Relaxed structures from a DFT study of these cases:
- Al in place of one Si atom in the top plane of the Si-terminated PtSi(011) surface; axes b < a < c
- Al in place of one Si atom 1.9 Å below the Si-terminated PtSi(011) surface; axes b < a < c
- Al in place of one Si atom 3.1 Å below the Si-terminated PtSi(011) surface; axes b < a < c
- Al in place of one Si atom 5.1 Å below the Si-terminated PtSi(011) surface; axes b < a < c

They can include metastable forms, forms that only their symmetry keeps from distorting, and reference structures, such as a clean host or a free molecule. Many lattices were held, and may come from another functional. Learned potentials proposed many of the starting structures, and made any amorphous part.

A slab (1 Al, 32 Pt and 31 Si atoms), relaxed in rev-vdW-DF2 with the first 20 atoms held:
64
Lattice="8.9815 0 0 -1.863 8.7861 0 0 0 24.9" pbc="T T F"
Si 0.197 2.176 5.5
Si 5.962 3.749 5.5
Si 3.756 6.569 5.5
Si 0.54 8.143 5.5
Pt 2.426 1.629 6.359
Pt 6.959 1.682 6.359
Pt 5.985 6.022 6.359
Pt 1.537 6.075 6.359
Pt -0.69 4.241 6.709
Pt 3.758 4.189 6.709
Pt -1.664 8.582 6.709
Pt 2.869 8.634 6.709
Si 4.755 2.121 7.567
Si 1.539 3.695 7.567
Si -0.667 6.514 7.567
Si 5.098 8.088 7.567
Si 1.659 0.991 8.597
Si 7.425 2.565 8.597
Si 5.218 5.384 8.597
Si 2.002 6.958 8.597
Pt 3.858 0.465 9.515
Pt 8.394 0.514 9.509
Pt 2.974 4.908 9.511
Pt 7.42 4.861 9.51
Pt 5.193 3.043 9.8
Pt 0.727 3.073 9.797
Pt -0.234 7.436 9.804
Pt 4.283 7.466 9.798
Si 6.168 0.954 10.634
Si 2.971 2.555 10.633
Si 0.747 5.349 10.63
Si 6.527 6.95 10.644
Si -0.141 1.416 11.734
Si 6.624 4.234 11.731
Si 3.424 5.818 11.731
Si 1.196 8.627 11.734
Pt -0.13 3.699 12.599
Pt 4.397 3.759 12.619
Pt 3.421 8.09 12.608
Pt -1.023 8.153 12.653
Pt 2.163 1.915 12.823
Pt 6.627 1.879 12.824
Pt 1.206 6.278 12.818
Pt 5.727 6.302 12.842
Si 4.409 1.447 13.731
Si 2.119 4.174 13.731
Si -1.003 5.834 13.737
Si 5.672 8.562 13.736
Si 1.219 0.35 14.938
Si 7.986 3.143 14.891
Si 4.768 4.738 14.913
Si 2.554 7.545 14.912
Pt 5.695 2.611 15.61
Pt 1.276 2.676 15.631
Pt 0.3 6.985 15.624
Pt 4.809 7.07 15.626
Pt 3.467 0.855 15.829
Pt 7.921 0.861 15.813
Pt 2.526 5.222 15.821
Pt 7.033 5.201 15.816
Al 7.061 7.534 16.722
Si 5.706 0.328 16.775
Si 3.514 3.148 16.778
Si 0.279 4.716 16.772

A slab (1 Al, 32 Pt and 31 Si atoms), relaxed in rev-vdW-DF2 with the first 20 atoms held:
64
Lattice="8.9815 0 0 -1.863 8.7861 0 0 0 24.9" pbc="T T F"
Si 0.197 2.176 5.5
Si 5.962 3.749 5.5
Si 3.756 6.569 5.5
Si 0.54 8.143 5.5
Pt 2.426 1.629 6.359
Pt 6.959 1.682 6.359
Pt 5.985 6.022 6.359
Pt 1.537 6.075 6.359
Pt -0.69 4.241 6.709
Pt 3.758 4.189 6.709
Pt -1.664 8.582 6.709
Pt 2.869 8.634 6.709
Si 4.755 2.121 7.567
Si 1.539 3.695 7.567
Si -0.667 6.514 7.567
Si 5.098 8.088 7.567
Si 1.659 0.991 8.597
Si 7.425 2.565 8.597
Si 5.218 5.384 8.597
Si 2.002 6.958 8.597
Pt 3.863 0.47 9.528
Pt 8.39 0.519 9.511
Pt 2.97 4.911 9.51
Pt 7.421 4.856 9.531
Pt 5.191 3.048 9.793
Pt 0.725 3.074 9.809
Pt -0.227 7.436 9.763
Pt 4.282 7.469 9.804
Si 6.163 0.958 10.636
Si 2.974 2.56 10.636
Si 0.741 5.353 10.631
Si 6.522 6.938 10.631
Si -0.148 1.449 11.736
Si 3.413 5.831 11.736
Si 1.198 8.644 11.748
Si 6.622 4.24 11.753
Pt -1.053 8.132 12.502
Pt -0.146 3.713 12.647
Pt 4.388 3.766 12.62
Pt 3.412 8.101 12.649
Pt 2.156 1.934 12.835
Pt 6.612 1.884 12.817
Pt 1.194 6.284 12.815
Pt 5.705 6.304 12.842
Si 5.705 8.577 13.729
Si 4.395 1.462 13.753
Si 2.113 4.187 13.752
Si -1.008 5.894 13.75
Al 1.215 0.338 14.834
Si 7.984 3.138 14.939
Si 4.773 4.744 14.912
Si 2.532 7.551 14.949
Pt 5.702 2.626 15.625
Pt 1.275 2.711 15.648
Pt 4.823 7.073 15.627
Pt 0.287 6.963 15.68
Pt 7.909 0.839 15.832
Pt 2.547 5.242 15.837
Pt 7.02 5.243 15.826
Pt 3.481 0.86 15.852
Si 7.068 7.563 16.712
Si 5.698 0.33 16.786
Si 3.498 3.147 16.782
Si 0.29 4.704 16.784

A slab (1 Al, 32 Pt and 31 Si atoms), relaxed in rev-vdW-DF2 with the first 20 atoms held:
64
Lattice="8.9815 0 0 -1.863 8.7861 0 0 0 24.9" pbc="T T F"
Si 0.197 2.176 5.5
Si 5.962 3.749 5.5
Si 3.756 6.569 5.5
Si 0.54 8.143 5.5
Pt 2.426 1.629 6.359
Pt 6.959 1.682 6.359
Pt 5.985 6.022 6.359
Pt 1.537 6.075 6.359
Pt -0.69 4.241 6.709
Pt 3.758 4.189 6.709
Pt -1.664 8.582 6.709
Pt 2.869 8.634 6.709
Si 4.755 2.121 7.567
Si 1.539 3.695 7.567
Si -0.667 6.514 7.567
Si 5.098 8.088 7.567
Si 1.659 0.991 8.597
Si 7.425 2.565 8.597
Si 5.218 5.384 8.597
Si 2.002 6.958 8.597
Pt 3.863 0.468 9.505
Pt 8.389 0.517 9.509
Pt 2.973 4.909 9.508
Pt 7.424 4.861 9.512
Pt 5.198 3.043 9.799
Pt 0.729 3.073 9.8
Pt -0.227 7.44 9.8
Pt 4.284 7.469 9.794
Si 2.982 2.558 10.632
Si 0.747 5.352 10.631
Si 6.532 6.949 10.631
Si 6.152 0.951 10.66
Si -0.156 1.425 11.725
Si 6.618 4.237 11.734
Si 3.413 5.826 11.726
Si 1.212 8.655 11.75
Pt -0.148 3.727 12.612
Pt 4.394 3.773 12.605
Pt -1.021 8.149 12.617
Pt 3.429 8.089 12.605
Pt 2.106 1.929 12.773
Pt 6.651 1.897 12.828
Pt 1.205 6.274 12.818
Pt 5.725 6.312 12.818
Si 2.135 4.165 13.708
Si -1.014 5.848 13.723
Si 5.666 8.57 13.72
Al 4.378 1.451 13.781
Si 1.228 0.337 14.911
Si 7.969 3.125 14.912
Si 4.781 4.692 14.909
Si 2.553 7.552 14.918
Pt 1.281 2.664 15.601
Pt 0.283 6.98 15.617
Pt 4.832 7.043 15.618
Pt 5.715 2.585 15.701
Pt 7.944 0.817 15.811
Pt 2.526 5.222 15.797
Pt 7.025 5.23 15.809
Pt 3.44 0.821 15.932
Si 5.713 0.293 16.777
Si 3.494 3.143 16.775
Si 0.288 4.704 16.758
Si 7.061 7.526 16.764

A slab (1 Al, 32 Pt and 31 Si atoms), relaxed in rev-vdW-DF2 with the first 20 atoms held:
64
Lattice="8.9815 0 0 -1.863 8.7861 0 0 0 24.9" pbc="T T F"
Si 0.197 2.176 5.5
Si 5.962 3.749 5.5
Si 3.756 6.569 5.5
Si 0.54 8.143 5.5
Pt 2.426 1.629 6.359
Pt 6.959 1.682 6.359
Pt 5.985 6.022 6.359
Pt 1.537 6.075 6.359
Pt -0.69 4.241 6.709
Pt 3.758 4.189 6.709
Pt -1.664 8.582 6.709
Pt 2.869 8.634 6.709
Si 4.755 2.121 7.567
Si 1.539 3.695 7.567
Si -0.667 6.514 7.567
Si 5.098 8.088 7.567
Si 1.659 0.991 8.597
Si 7.425 2.565 8.597
Si 5.218 5.384 8.597
Si 2.002 6.958 8.597
Pt 3.879 0.486 9.432
Pt 8.391 0.522 9.517
Pt 2.97 4.91 9.522
Pt 7.421 4.861 9.511
Pt 0.733 3.083 9.797
Pt 5.192 3.052 9.807
Pt -0.239 7.437 9.791
Pt 4.284 7.466 9.805
Si 6.149 0.948 10.643
Si 2.971 2.521 10.643
Si 0.744 5.363 10.64
Si 6.53 6.946 10.645
Si -0.127 1.419 11.738
Si 6.623 4.221 11.73
Si 3.412 5.822 11.745
Al 1.234 8.614 11.704
Pt -0.143 3.694 12.624
Pt 4.395 3.754 12.624
Pt -1.054 8.138 12.632
Pt 3.476 8.067 12.681
Pt 2.146 1.916 12.848
Pt 6.627 1.879 12.826
Pt 1.205 6.255 12.836
Pt 5.734 6.271 12.834
Si 4.399 1.42 13.708
Si 2.125 4.163 13.736
Si -1.006 5.834 13.731
Si 5.704 8.561 13.735
Si 1.218 0.334 14.907
Si 7.975 3.138 14.922
Si 4.768 4.722 14.919
Si 2.542 7.526 14.923
Pt 5.7 2.589 15.613
Pt 1.27 2.666 15.634
Pt 0.276 6.985 15.626
Pt 4.83 7.064 15.616
Pt 3.465 0.845 15.823
Pt 7.945 0.83 15.824
Pt 2.515 5.219 15.823
Pt 7.02 5.238 15.82
Si 5.705 0.314 16.774
Si 3.501 3.138 16.78
Si 0.276 4.709 16.786
Si 7.058 7.535 16.787
